Relaxed point defects in PaCuY2O6 (R-3m)

Each is one defect in a periodic cell, named by the atoms that it adds and removes. Nearby atoms may have rearranged, and its site needn't be the most stable one. Unless it was free, the lattice is the bulk crystal's, which may come from another functional.

One O vacancy (Cu7O41Pa7Y14, charge +2), loosely relaxed in r2SCAN:
69
Lattice="-9.4097 3.2596 0 -1.8819 9.7788 0 -1.8819 -1.0865 -11.5936" pbc="T T T"
Pa -7.536 2.177 -11.576
Pa -3.756 2.164 -11.576
Pa -9.419 5.424 -11.589
Pa -5.643 5.446 -11.578
Pa -11.298 8.708 -11.588
Pa -7.509 8.685 -11.589
O -5.644 3.261 -10.929
O -11.287 6.479 -10.9
O -7.496 6.545 -10.898
O -9.449 9.798 -10.898
O -3.591 -0.098 -10.748
O -9.586 3.165 -10.748
O -3.757 6.717 -10.75
O -7.506 2.199 -9.392
O -3.795 2.182 -9.393
O -5.635 5.404 -9.394
O -9.348 5.456 -9.394
O -11.301 8.628 -9.394
O -7.578 8.735 -9.396
Y -5.643 3.262 -8.522
Y -11.256 6.471 -8.513
Y -7.502 6.575 -8.515
Y -9.47 9.775 -8.516
Y -9.243 3.362 -8.409
Y -3.759 6.322 -8.408
Y -5.817 9.876 -8.411
O -1.877 0.921 -7.728
O -5.499 7.696 -7.731
O -11.441 10.947 -7.727
O -5.722 1.109 -7.568
O -3.741 4.27 -7.566
O -7.472 4.403 -7.568
O -9.407 7.608 -7.607
Cu -1.894 0.977 -5.894
Cu -5.541 7.662 -5.896
Cu -11.405 10.908 -5.893
Cu -5.668 1.104 -5.766
Cu -3.76 4.315 -5.761
Cu -7.483 4.374 -5.764
Cu -9.41 7.615 -5.805
O -1.906 1.102 -4.082
O -5.646 7.601 -4.083
O -11.305 10.838 -4.082
O -3.767 4.346 -3.967
O -7.499 4.355 -3.969
O -9.416 7.617 -4
O -7.52 10.872 -3.971
Y -9.418 5.462 -3.155
Y -3.794 8.681 -3.173
Y -7.518 2.154 -3.145
Y -3.746 2.171 -3.081
Y -5.643 5.438 -3.08
Y -1.889 5.446 -3.095
Y -7.522 8.689 -3.089
O -9.428 3.252 -2.311
O -1.89 3.285 -2.155
O -7.514 6.541 -2.175
O -3.782 6.512 -2.16
O -9.413 9.77 -2.174
O -5.646 9.772 -2.179
O -5.61 3.256 -2.145
O -9.407 5.413 -0.772
O -3.745 8.7 -0.758
O -9.429 11.968 -0.767
O -7.529 8.699 -0.651
O -3.718 2.131 -0.615
O -5.699 5.418 -0.619
O -1.873 5.49 -0.62
Pa -9.413 3.261 -0.202

One O vacancy (Cu7O41Pa7Y14, charge +1, atomic moments summing to 0.7 μB), loosely relaxed in r2SCAN:
69
Lattice="-9.4097 3.2596 0 -1.8819 9.7788 0 -1.8819 -1.0865 -11.5936" pbc="T T T"
Pa -3.755 2.169 -11.588
Pa -5.643 5.446 -11.59
O -5.646 3.262 -10.917
O -11.287 6.502 -10.884
O -7.513 6.532 -10.883
O -9.429 9.787 -10.884
O -3.693 -0.04 -10.797
O -9.484 3.221 -10.797
O -3.758 6.611 -10.794
O -7.501 2.184 -9.389
O -3.786 2.192 -9.389
O -5.65 5.406 -9.39
O -9.368 5.459 -9.386
O -11.287 8.643 -9.386
O -7.572 8.716 -9.386
Y -5.645 3.261 -8.52
Y -11.263 6.485 -8.51
Y -7.51 6.562 -8.511
Y -9.451 9.773 -8.511
Y -9.279 3.338 -8.445
Y -3.761 6.366 -8.444
Y -5.779 9.857 -8.446
O -1.878 0.943 -7.699
O -5.519 7.684 -7.702
O -11.42 10.935 -7.701
O -5.689 1.1 -7.578
O -3.749 4.302 -7.581
O -7.497 4.381 -7.581
O -9.408 7.606 -7.596
Cu -1.89 0.993 -5.872
Cu -5.554 7.659 -5.874
Cu -11.386 10.9 -5.873
Cu -5.659 1.099 -5.775
Cu -3.763 4.333 -5.778
Cu -7.501 4.362 -5.777
Cu -9.41 7.606 -5.795
O -1.902 1.103 -4.063
O -5.641 7.607 -4.063
O -11.298 10.843 -4.064
O -3.765 4.349 -3.984
O -7.509 4.355 -3.982
O -9.414 7.603 -3.994
O -7.532 10.873 -3.979
Y -7.526 2.167 -3.113
Y -3.758 2.174 -3.088
Y -9.415 5.445 -3.119
Y -5.643 5.435 -3.089
Y -1.885 5.44 -3.095
Y -7.525 8.691 -3.089
Y -3.777 8.691 -3.135
O -9.423 3.256 -2.268
O -5.618 3.268 -2.17
O -1.897 3.273 -2.176
O -7.508 6.536 -2.187
O -3.772 6.509 -2.182
O -9.416 9.767 -2.187
O -5.651 9.781 -2.194
O -5.676 5.43 -0.652
O -9.407 5.461 -0.739
O -1.876 5.468 -0.651
O -7.527 8.698 -0.671
O -3.787 8.676 -0.736
O -9.388 11.941 -0.742
O -3.74 2.146 -0.65
Pa -9.413 3.259 -0.105
Pa -5.654 3.26 0.001
Pa -7.539 6.517 -0.002
Pa -9.411 9.789 -0.002
Pa -5.631 9.77 -0.001

One Y vacancy (Cu7O42Pa7Y13, charge -3), loosely relaxed in r2SCAN:
69
Lattice="-9.4097 3.2596 0 -1.8819 9.7788 0 -1.8819 -1.0865 -11.5936" pbc="T T T"
Pa -3.771 2.191 -11.57
Pa -9.418 5.42 -11.569
Pa -11.277 8.683 -11.57
O -3.778 0.03 -10.881
O -9.415 3.246 -10.874
O -5.654 3.274 -10.881
O -7.544 6.497 -10.881
O -3.734 6.507 -10.88
O -9.396 9.779 -10.877
O -11.29 6.512 -10.826
O -7.517 2.171 -9.394
O -3.779 2.188 -9.363
O -9.403 5.427 -9.361
O -5.645 5.435 -9.403
O -11.273 8.682 -9.362
O -7.532 8.681 -9.403
O -3.777 8.688 -9.419
Y -9.419 3.243 -8.531
Y -5.651 3.273 -8.526
Y -11.285 6.517 -8.489
Y -7.519 6.524 -8.532
Y -3.769 6.526 -8.545
Y -9.395 9.771 -8.519
Y -5.649 9.769 -8.545
O -1.886 1.049 -7.659
O -5.622 7.618 -7.658
O -11.309 10.878 -7.664
O -5.648 1.082 -7.622
O -7.524 4.341 -7.621
O -3.767 4.358 -7.615
O -9.397 7.604 -7.583
Cu -1.888 1.321 -5.88
Cu -5.857 7.486 -5.879
Cu -11.074 10.741 -5.885
Cu -5.661 1.091 -5.816
Cu -7.51 4.347 -5.816
Cu -3.769 4.339 -5.81
Cu -9.403 7.608 -5.769
O -1.884 1.588 -4.133
O -6.086 7.352 -4.132
O -10.851 10.608 -4.136
O -7.528 4.327 -4.017
O -3.78 4.355 -4.012
O -9.412 7.605 -3.959
O -7.512 10.874 -4.018
Y -7.552 2.157 -3.091
Y -3.74 2.158 -3.088
Y -9.437 5.417 -3.08
Y -5.648 5.46 -3.086
Y -1.881 5.461 -3.08
Y -7.504 8.677 -3.082
O -5.647 3.258 -2.179
O -9.279 3.331 -2.127
O -1.882 3.296 -2.114
O -3.763 6.37 -2.127
O -7.563 6.498 -2.114
O -9.375 9.761 -2.112
O -5.777 9.853 -2.126
O -3.762 2.205 -0.663
O -5.677 5.418 -0.664
O -9.381 11.933 -0.661
O -1.847 5.438 -0.637
O -9.433 5.456 -0.637
O -7.539 8.658 -0.635
O -3.764 8.69 -0.567
Pa -3.763 6.534 -0.051
Pa -5.629 9.767 -0.051
Pa -1.9 9.767 -0.051
Pa -5.642 3.261 -0.013

One Y vacancy (Cu7O42Pa7Y13, charge -2, atomic moments summing to 1 μB), loosely relaxed in r2SCAN:
69
Lattice="-9.4097 3.2596 0 -1.8819 9.7788 0 -1.8819 -1.0865 -11.5936" pbc="T T T"
Pa -3.772 2.193 -11.568
Pa -9.42 5.419 -11.571
Pa -11.28 8.683 -11.571
O -3.774 0.03 -10.889
O -9.414 3.245 -10.877
O -5.655 3.271 -10.878
O -7.549 6.496 -10.891
O -3.734 6.507 -10.887
O -9.394 9.777 -10.881
O -11.29 6.516 -10.835
O -7.523 2.167 -9.386
O -3.772 2.186 -9.361
O -9.411 5.425 -9.362
O -5.646 5.442 -9.399
O -11.27 8.689 -9.362
O -7.525 8.677 -9.401
O -3.776 8.688 -9.41
Y -7.531 6.513 -8.554
Y -3.766 6.517 -8.564
Y -5.655 9.775 -8.564
Y -9.413 3.25 -8.547
Y -5.65 3.274 -8.528
Y -11.288 6.53 -8.511
Y -9.381 9.763 -8.537
O -1.886 1.049 -7.637
O -5.647 1.076 -7.616
O -7.527 4.343 -7.616
O -3.763 4.36 -7.61
O -9.396 7.605 -7.58
O -5.621 7.616 -7.636
O -11.311 10.88 -7.635
Cu -1.884 1.306 -5.871
Cu -5.847 7.492 -5.87
Cu -11.082 10.748 -5.871
Cu -5.665 1.092 -5.813
Cu -7.509 4.35 -5.813
Cu -3.767 4.337 -5.808
Cu -9.402 7.611 -5.77
O -1.883 1.578 -4.144
O -6.072 7.361 -4.142
O -10.866 10.618 -4.143
O -7.526 4.335 -4.016
O -3.776 4.347 -4.012
O -9.414 7.606 -3.966
O -7.521 10.875 -4.017
Y -7.541 2.175 -3.07
Y -3.754 2.16 -3.072
Y -9.422 5.422 -3.064
Y -5.64 5.441 -3.066
Y -1.888 5.441 -3.06
Y -7.52 8.691 -3.065
O -5.645 3.254 -2.181
O -9.281 3.333 -2.132
O -1.883 3.29 -2.122
O -3.763 6.371 -2.134
O -7.558 6.5 -2.126
O -9.382 9.767 -2.123
O -5.775 9.849 -2.136
O -3.762 2.203 -0.666
O -5.677 5.416 -0.665
O -9.379 11.933 -0.662
O -1.849 5.434 -0.646
O -9.429 5.456 -0.644
O -7.542 8.662 -0.646
O -3.763 8.689 -0.57
Pa -5.629 9.768 -0.051
Pa -5.64 3.261 -0.005
Pa -3.762 6.529 -0.048
Pa -1.898 9.767 -0.047

One Cu vacancy (Cu6O42Pa7Y14, charge -1), loosely relaxed in r2SCAN:
69
Lattice="-9.4097 3.2596 0 -1.8819 9.7788 0 -1.8819 -1.0865 -11.5936" pbc="T T T"
Pa -3.766 2.165 -11.578
Pa -9.401 5.435 -11.587
O -3.773 -0.019 -10.882
O -9.396 3.267 -10.922
O -5.649 3.252 -10.909
O -11.283 6.515 -10.896
O -7.514 6.526 -10.88
O -3.774 6.528 -10.895
O -9.424 9.791 -10.923
O -7.529 2.173 -9.408
O -3.763 2.174 -9.405
O -9.407 5.43 -9.406
O -5.64 5.385 -9.413
O -11.29 8.693 -9.415
O -7.578 8.716 -9.414
O -3.72 8.719 -9.423
Y -5.639 3.245 -8.511
Y -9.4 3.272 -8.516
Y -11.29 6.521 -8.513
Y -7.46 6.557 -8.481
Y -3.826 6.559 -8.485
Y -5.646 9.704 -8.481
Y -9.428 9.783 -8.516
O -5.642 7.609 -7.723
O -5.653 1.078 -7.597
O -1.874 1.089 -7.6
O -7.515 4.343 -7.597
O -3.759 4.343 -7.599
O -9.415 7.611 -7.6
O -11.296 10.875 -7.598
Cu -5.676 1.118 -5.795
Cu -1.868 1.133 -5.799
Cu -7.546 4.306 -5.796
Cu -3.727 4.315 -5.798
Cu -9.456 7.609 -5.799
Cu -11.246 10.862 -5.796
O -1.896 1.093 -3.998
O -7.537 4.348 -3.994
O -3.755 4.357 -3.997
O -9.406 7.597 -3.998
O -11.286 10.86 -3.995
O -7.531 10.871 -3.994
O -5.65 7.604 -3.873
Y -7.53 2.173 -3.084
Y -3.77 2.191 -3.082
Y -9.421 5.423 -3.078
Y -1.863 5.429 -3.076
Y -5.645 5.511 -3.115
Y -7.465 8.653 -3.111
Y -3.832 8.655 -3.116
O -9.412 3.263 -2.189
O -5.648 3.262 -2.189
O -1.881 3.26 -2.185
O -7.572 6.494 -2.172
O -3.714 6.496 -2.181
O -9.411 9.78 -2.18
O -5.651 9.828 -2.182
O -3.761 2.182 -0.684
O -9.425 5.427 -0.673
O -1.868 5.422 -0.671
O -5.637 5.453 -0.713
O -7.516 8.686 -0.701
O -3.777 8.686 -0.717
O -9.418 11.957 -0.699
Pa -5.642 3.271 -0.015
Pa -3.76 6.517 -0.001
Pa -9.41 9.777 -0.001
Pa -5.649 9.781 -0.001
Pa -1.892 9.779 -0.008

One interstitial O atom (Cu7O43Pa7Y14, charge -2), loosely relaxed in r2SCAN:
71
Lattice="-9.4097 3.2596 0 -1.8819 9.7788 0 -1.8819 -1.0865 -11.5936" pbc="T T T"
Pa -9.395 5.438 -11.574
Pa -5.656 5.441 -11.583
Pa -7.529 8.674 -11.575
O -7.53 6.516 -11.007
O -3.764 -0.003 -10.902
O -9.397 3.271 -10.916
O -5.646 3.265 -10.902
O -11.283 6.518 -10.901
O -3.776 6.528 -10.926
O -9.411 9.762 -10.919
O -7.528 2.139 -9.451
O -11.32 8.709 -9.456
O -3.733 8.708 -9.455
O -3.762 2.174 -9.424
O -9.379 5.448 -9.386
O -5.671 5.45 -9.393
O -7.53 8.658 -9.389
Y -9.381 3.26 -8.524
Y -5.664 3.258 -8.519
Y -11.283 6.54 -8.519
Y -3.777 6.544 -8.526
Y -9.423 9.754 -8.525
Y -5.631 9.763 -8.522
Y -7.526 6.519 -8.118
O -5.642 1.074 -7.627
O -1.872 1.093 -7.624
O -7.521 4.175 -7.629
O -3.772 4.351 -7.625
O -9.56 7.688 -7.625
O -5.497 7.696 -7.631
O -11.29 10.865 -7.629
O -7.527 6.519 -5.993
Cu -1.879 1.098 -5.815
Cu -7.519 4.382 -5.774
Cu -3.77 4.357 -5.815
Cu -9.391 7.581 -5.772
Cu -5.666 7.586 -5.776
Cu -11.3 10.866 -5.816
Cu -7.522 10.851 -5.819
O -1.879 1.098 -4.005
O -3.774 4.348 -4.004
O -7.52 10.849 -4.009
O -11.298 10.866 -4
O -7.524 4.311 -3.919
O -9.446 7.621 -3.918
O -5.612 7.626 -3.92
Y -7.529 2.188 -3.127
Y -3.76 2.163 -3.078
Y -9.383 5.449 -3.109
Y -5.66 5.448 -3.112
Y -1.876 5.427 -3.11
Y -7.525 8.665 -3.109
Y -3.78 8.683 -3.103
O -5.621 3.24 -2.202
O -1.902 3.248 -2.187
O -9.418 3.261 -2.2
O -7.522 6.519 -2.188
O -3.754 6.515 -2.178
O -9.414 9.794 -2.2
O -5.649 9.799 -2.181
O -3.759 2.171 -0.68
O -9.407 5.439 -0.703
O -5.642 5.414 -0.712
O -1.877 5.424 -0.696
O -7.543 8.693 -0.712
O -3.759 8.704 -0.705
O -9.407 11.961 -0.712
Pa -9.406 3.266 -0.025
Pa -5.643 3.254 -0.019
Pa -1.877 3.26 0
Pa -9.417 9.781 -0.026

One interstitial O atom (Cu7O43Pa7Y14, charge -1, atomic moments summing to 1 μB), loosely relaxed in r2SCAN:
71
Lattice="-9.4097 3.2596 0 -1.8819 9.7788 0 -1.8819 -1.0865 -11.5936" pbc="T T T"
Pa -9.399 5.438 -11.578
Pa -5.655 5.444 -11.578
Pa -7.523 8.673 -11.58
O -7.532 6.516 -10.97
O -3.766 -0.005 -10.894
O -9.397 3.27 -10.906
O -5.647 3.262 -10.897
O -11.288 6.514 -10.9
O -3.771 6.526 -10.919
O -9.407 9.766 -10.914
O -7.53 2.15 -9.437
O -3.767 2.169 -9.42
O -9.389 5.45 -9.385
O -5.663 5.445 -9.394
O -11.308 8.701 -9.449
O -7.532 8.659 -9.385
O -3.736 8.705 -9.439
Y -9.384 3.264 -8.509
Y -5.664 3.258 -8.499
Y -11.303 6.527 -8.522
Y -3.765 6.533 -8.521
Y -9.419 9.772 -8.528
Y -5.633 9.766 -8.515
Y -7.532 6.521 -8.253
O -5.643 1.072 -7.619
O -1.874 1.09 -7.613
O -7.513 4.231 -7.627
O -3.769 4.349 -7.612
O -9.559 7.68 -7.617
O -5.517 7.66 -7.627
O -11.285 10.861 -7.614
O -7.592 6.635 -6.024
Cu -1.865 1.1 -5.81
Cu -3.781 4.356 -5.808
Cu -7.481 4.467 -5.784
Cu -9.32 7.539 -5.796
Cu -5.723 7.487 -5.792
Cu -11.298 10.853 -5.81
Cu -7.524 10.855 -5.817
O -1.875 1.092 -4.007
O -3.765 4.346 -4.003
O -9.451 7.621 -3.96
O -5.613 7.609 -3.952
O -11.296 10.859 -4.005
O -7.521 10.851 -4.012
O -7.516 4.331 -3.94
Y -7.523 2.19 -3.126
Y -3.758 2.16 -3.091
Y -9.39 5.434 -3.092
Y -5.652 5.435 -3.093
Y -1.891 5.433 -3.081
Y -7.522 8.679 -3.097
Y -3.769 8.685 -3.097
O -5.623 3.241 -2.2
O -9.409 3.258 -2.2
O -1.894 3.251 -2.19
O -7.527 6.525 -2.189
O -3.76 6.52 -2.176
O -9.412 9.786 -2.201
O -5.647 9.784 -2.189
O -3.759 2.166 -0.688
O -9.407 5.434 -0.698
O -5.643 5.42 -0.707
O -1.883 5.425 -0.692
O -7.537 8.694 -0.706
O -3.761 8.701 -0.706
O -9.405 11.958 -0.71
Pa -9.407 3.265 -0.016
Pa -5.641 3.256 -0.016
Pa -1.88 3.254 -0.003
Pa -9.417 9.778 -0.022

One interstitial Y atom (Cu7O42Pa7Y15, charge +3), loosely relaxed in r2SCAN:
71
Lattice="-9.4097 3.2596 0 -1.8819 9.7788 0 -1.8819 -1.0865 -11.5936" pbc="T T T"
Pa -5.669 5.401 -11.589
O -9.397 3.259 -10.999
O -3.795 -0.013 -10.923
O -5.653 3.266 -10.869
O -11.306 6.526 -10.948
O -7.587 6.488 -10.933
O -3.775 6.475 -10.937
O -9.393 9.728 -10.923
O -7.528 2.128 -9.455
O -9.448 5.424 -9.452
O -3.72 8.699 -9.475
O -3.724 2.149 -9.396
O -11.284 8.728 -9.408
O -5.66 5.533 -9.344
O -7.461 8.623 -9.345
Y -9.31 3.283 -8.736
Y -3.746 0.039 -8.572
Y -7.668 6.435 -8.595
Y -3.717 6.506 -8.573
Y -11.299 6.571 -8.59
Y -9.344 9.747 -8.568
Y -5.635 3.256 -8.517
O -7.545 4.325 -7.651
O -5.65 1.089 -7.625
O -3.741 4.331 -7.625
O -9.437 7.59 -7.632
O -1.743 0.955 -7.428
O -11.321 11.056 -7.426
O -4.965 7.993 -7.25
Y -3.239 8.999 -6.02
Cu -2.069 2.013 -5.813
Cu -3.615 4.141 -5.839
Cu -7.593 4.273 -5.849
Cu -9.608 7.652 -5.838
Cu -10.409 10.464 -5.798
Cu -7.76 10.805 -5.837
Cu -5.633 7.625 -5.633
O -1.838 0.832 -4.296
O -11.485 11.092 -4.307
O -7.587 4.297 -4.051
O -3.797 4.274 -4.057
O -9.489 7.572 -4.044
O -7.626 10.811 -4.044
O -5.773 7.538 -3.878
Y -3.845 2.128 -3.109
Y -7.593 2.162 -3.123
Y -1.946 5.32 -3.09
Y -9.45 5.371 -3.133
Y -5.693 5.376 -3.102
Y -7.628 8.677 -3.113
Y -3.849 8.629 -2.921
O -1.934 3.172 -2.265
O -9.541 9.775 -2.26
O -9.474 3.224 -2.194
O -5.672 3.203 -2.25
O -7.615 6.452 -2.244
O -3.752 6.48 -2.214
O -5.665 9.794 -2.207
O -5.643 5.41 -0.756
O -7.567 8.685 -0.78
O -3.787 2.168 -0.706
O -9.454 5.415 -0.718
O -1.919 5.371 -0.72
O -3.807 8.651 -0.662
O -9.415 11.922 -0.72
Pa -5.648 3.233 -0.055
Pa -7.559 6.509 -0.104
Pa -9.44 9.763 -0.06
Pa -1.9 3.232 -0.024
Pa -5.665 9.755 -0.01
Pa -1.898 9.758 -0.028

One interstitial Y atom (Cu7O42Pa7Y15, charge +4, atomic moments summing to 1 μB), loosely relaxed in r2SCAN:
71
Lattice="-9.4097 3.2596 0 -1.8819 9.7788 0 -1.8819 -1.0865 -11.5936" pbc="T T T"
Pa -5.67 5.398 -11.59
O -9.396 3.262 -10.991
O -11.305 6.529 -10.953
O -3.792 -0.019 -10.922
O -5.653 3.261 -10.865
O -7.585 6.487 -10.929
O -3.78 6.479 -10.94
O -9.393 9.729 -10.933
O -3.706 8.705 -9.454
O -7.536 2.127 -9.443
O -3.724 2.144 -9.39
O -9.452 5.422 -9.44
O -11.288 8.741 -9.414
O -5.659 5.523 -9.342
O -7.459 8.618 -9.349
Y -9.303 3.291 -8.726
Y -3.758 0.029 -8.58
Y -7.663 6.434 -8.595
Y -3.732 6.502 -8.584
Y -11.299 6.591 -8.622
Y -9.33 9.737 -8.605
Y -5.637 3.254 -8.52
O -5.658 1.08 -7.617
O -7.545 4.327 -7.636
O -3.734 4.326 -7.617
O -9.442 7.597 -7.633
O -1.754 0.979 -7.382
O -11.307 11.045 -7.363
O -4.973 7.99 -7.252
Y -3.279 8.995 -6.026
Cu -2.082 2.058 -5.807
Cu -3.585 4.119 -5.842
Cu -7.567 4.291 -5.843
Cu -9.608 7.675 -5.843
Cu -10.381 10.433 -5.778
Cu -7.802 10.789 -5.839
Cu -5.651 7.614 -5.639
O -11.479 11.09 -4.363
O -1.836 0.847 -4.346
O -7.577 4.301 -4.054
O -3.79 4.264 -4.067
O -9.492 7.568 -4.053
O -7.634 10.816 -4.052
O -5.771 7.54 -3.882
Y -3.865 2.137 -3.086
Y -7.577 2.183 -3.098
Y -1.946 5.293 -3.068
Y -9.431 5.373 -3.116
Y -5.689 5.383 -3.101
Y -7.624 8.674 -3.114
Y -3.859 8.622 -2.921
O -1.93 3.153 -2.269
O -9.549 9.782 -2.273
O -9.482 3.219 -2.209
O -5.673 3.211 -2.244
O -7.611 6.453 -2.244
O -3.745 6.482 -2.227
O -5.658 9.797 -2.221
O -5.64 5.412 -0.756
O -7.567 8.687 -0.788
O -3.788 2.165 -0.704
O -9.449 5.412 -0.717
O -1.92 5.366 -0.72
O -3.808 8.65 -0.668
O -9.418 11.928 -0.721
Pa -7.554 6.51 -0.097
Pa -9.441 9.767 -0.069
Pa -5.648 3.239 -0.047
Pa -1.9 3.228 -0.021
Pa -5.666 9.75 -0.016
Pa -1.895 9.758 -0.025

One interstitial Pa atom (Cu7O42Pa8Y14, charge +5), loosely relaxed in r2SCAN:
71
Lattice="-9.4097 3.2596 0 -1.8819 9.7788 0 -1.8819 -1.0865 -11.5936" pbc="T T T"
Pa -7.513 2.194 -11.589
O -3.767 6.519 -11.037
O -3.758 0.045 -10.933
O -5.633 3.244 -10.861
O -9.396 3.298 -10.93
O -7.617 6.53 -10.941
O -11.291 6.573 -10.946
O -9.375 9.788 -10.92
O -5.702 5.462 -9.47
O -3.758 8.635 -9.468
O -11.275 8.74 -9.465
O -7.584 2.142 -9.362
O -7.46 8.652 -9.381
O -3.649 2.131 -9.322
O -9.528 5.391 -9.341
Y -3.798 6.385 -8.826
Y -9.378 3.244 -8.591
Y -7.643 6.437 -8.599
Y -11.296 6.695 -8.618
Y -9.322 9.74 -8.592
Y -5.659 9.767 -8.602
Y -5.653 3.246 -8.515
O -3.775 4.399 -7.659
O -5.65 1.07 -7.617
O -7.531 4.349 -7.618
O -9.402 7.633 -7.628
O -5.395 7.47 -7.339
O -11.501 10.731 -7.341
O -1.869 0.106 -7.171
Pa -3.744 7.855 -5.995
Cu -3.781 4.516 -5.867
Cu -7.48 4.593 -5.836
Cu -6.629 7.008 -5.77
Cu -9.242 7.747 -5.84
Cu -10.216 10.493 -5.752
Cu -7.756 10.838 -5.841
Cu -1.853 0.926 -5.584
O -5.244 7.664 -4.452
O -11.647 10.961 -4.445
O -3.767 4.431 -4.076
O -9.406 7.686 -4.053
O -7.573 10.945 -4.067
O -7.506 4.462 -4.046
O -1.86 1.254 -3.864
Y -7.443 2.326 -3.081
Y -3.76 2.25 -3.077
Y -5.615 5.444 -3.087
Y -1.932 5.418 -3.083
Y -9.366 5.538 -3.099
Y -7.644 8.836 -3.093
Y -3.768 8.856 -2.884
O -7.437 6.643 -2.273
O -9.504 9.891 -2.32
O -9.368 3.265 -2.227
O -5.635 3.325 -2.238
O -1.889 3.349 -2.205
O -3.768 6.611 -2.231
O -5.69 9.793 -2.249
O -9.383 5.483 -0.761
O -7.583 8.76 -0.77
O -3.762 2.199 -0.728
O -5.638 5.441 -0.721
O -1.906 5.446 -0.726
O -3.794 8.747 -0.662
O -9.361 11.995 -0.719
Pa -3.797 6.524 -0.062
Pa -7.542 6.551 -0.066
Pa -9.418 9.817 -0.107
Pa -9.388 3.302 -0.03
Pa -1.874 3.286 -0.01
Pa -5.661 9.811 -0.024

One interstitial Pa atom (Cu7O42Pa8Y14, charge +4, atomic moments summing to 0.7 μB), loosely relaxed in r2SCAN:
71
Lattice="-9.4097 3.2596 0 -1.8819 9.7788 0 -1.8819 -1.0865 -11.5936" pbc="T T T"
Pa -7.51 2.186 -11.59
O -3.76 6.516 -11.034
O -3.759 0.046 -10.942
O -5.633 3.242 -10.859
O -9.387 3.297 -10.931
O -7.615 6.525 -10.938
O -11.283 6.574 -10.948
O -9.37 9.782 -10.917
O -5.699 5.462 -9.466
O -3.757 8.646 -9.487
O -11.268 8.744 -9.462
O -7.584 2.127 -9.362
O -7.459 8.644 -9.377
O -3.641 2.139 -9.345
O -9.526 5.391 -9.339
Y -3.792 6.388 -8.813
Y -9.374 3.243 -8.586
Y -7.64 6.432 -8.553
Y -11.289 6.698 -8.616
Y -5.663 9.78 -8.602
Y -5.653 3.238 -8.504
Y -9.302 9.735 -8.546
O -3.774 4.388 -7.664
O -5.61 1.07 -7.632
O -7.53 4.325 -7.629
O -9.41 7.628 -7.631
O -5.377 7.504 -7.355
O -11.595 10.764 -7.355
O -1.881 0.183 -7.202
Pa -3.779 7.921 -5.985
Cu -3.774 4.497 -5.866
Cu -7.475 4.595 -5.834
Cu -6.697 7.113 -5.769
Cu -9.231 7.808 -5.831
Cu -10.29 10.353 -5.764
Cu -7.768 10.782 -5.837
Cu -1.857 0.984 -5.601
O -5.272 7.697 -4.433
O -2.291 7.74 -4.446
O -3.765 4.417 -4.07
O -7.504 4.428 -4.031
O -9.414 7.669 -4.031
O -7.52 10.936 -4.046
O -1.853 1.246 -3.864
Y -3.765 2.239 -3.084
Y -7.43 2.305 -3.118
Y -5.619 5.442 -3.101
Y -1.917 5.412 -3.106
Y -9.351 5.531 -3.111
Y -7.631 8.826 -3.115
Y -3.765 8.848 -2.882
O -7.429 6.632 -2.272
O -9.498 9.886 -2.321
O -9.362 3.252 -2.223
O -5.635 3.322 -2.236
O -1.883 3.346 -2.202
O -3.767 6.604 -2.226
O -5.679 9.787 -2.231
O -9.373 5.481 -0.765
O -7.577 8.754 -0.772
O -3.762 2.2 -0.728
O -5.634 5.437 -0.72
O -1.901 5.445 -0.725
O -3.788 8.739 -0.655
O -9.354 11.988 -0.718
Pa -3.794 6.523 -0.056
Pa -7.535 6.551 -0.064
Pa -9.409 9.814 -0.108
Pa -9.383 3.3 -0.035
Pa -1.868 3.284 -0.019
Pa -5.659 9.806 -0.018

O in place of one Y atom (Cu7O43Pa7Y13, charge -3, atomic moments summing to 1.9 μB), loosely relaxed in r2SCAN:
70
Lattice="-9.4097 3.2596 0 -1.8819 9.7788 0 -1.8819 -1.0865 -11.5936" pbc="T T T"
Pa -1.903 -1.073 -11.59
Pa -7.52 2.209 -11.573
Pa -5.64 5.483 -11.582
Pa -3.768 2.213 -11.535
Pa -9.419 5.454 -11.533
Pa -11.279 8.717 -11.513
O -3.776 0.049 -10.852
O -3.734 6.539 -10.868
O -9.417 3.275 -10.834
O -5.646 3.311 -10.843
O -11.291 6.546 -10.786
O -7.543 6.526 -10.841
O -9.405 9.816 -10.842
O -7.505 2.212 -9.373
O -7.546 8.72 -9.386
O -3.776 8.699 -9.361
O -3.783 2.194 -9.349
O -9.404 5.457 -9.33
O -5.625 5.48 -9.338
O -11.29 8.729 -9.304
Y -9.414 3.277 -8.502
Y -5.642 3.303 -8.496
Y -11.296 6.542 -8.465
Y -7.52 6.562 -8.508
Y -9.399 9.814 -8.495
Y -5.657 9.793 -8.522
Y -3.768 6.56 -8.368
O -5.652 1.111 -7.571
O -1.888 1.077 -7.625
O -3.764 4.264 -7.579
O -7.519 4.376 -7.57
O -9.4 7.639 -7.553
O -5.727 7.701 -7.611
O -11.207 10.965 -7.609
O -3.768 6.56 -6.044
Cu -5.643 1.118 -5.769
Cu -1.885 1.344 -5.846
Cu -7.514 4.384 -5.767
Cu -3.754 4.567 -5.767
Cu -5.519 7.435 -5.794
Cu -11.431 10.686 -5.792
Cu -9.427 7.633 -5.745
O -1.888 1.62 -4.103
O -6.064 7.393 -4.085
O -10.872 10.656 -4.087
O -7.531 4.36 -3.972
O -3.779 4.378 -3.952
O -7.515 10.901 -3.975
O -9.414 7.64 -3.939
Y -7.555 2.188 -3.034
Y -3.741 2.192 -3.041
Y -9.44 5.447 -3.033
Y -5.643 5.493 -3.015
Y -1.876 5.492 -3.011
Y -7.506 8.703 -3.033
O -5.652 3.289 -2.141
O -1.878 3.325 -2.078
O -9.279 3.364 -2.081
O -3.757 6.401 -2.07
O -7.568 6.529 -2.082
O -9.373 9.794 -2.071
O -5.78 9.882 -2.092
O -3.762 2.236 -0.624
O -9.428 5.485 -0.594
O -5.679 5.451 -0.62
O -1.841 5.465 -0.598
O -7.542 8.689 -0.596
O -9.381 11.965 -0.621
O -3.767 8.72 -0.53
Pa -5.637 9.797 -0.015
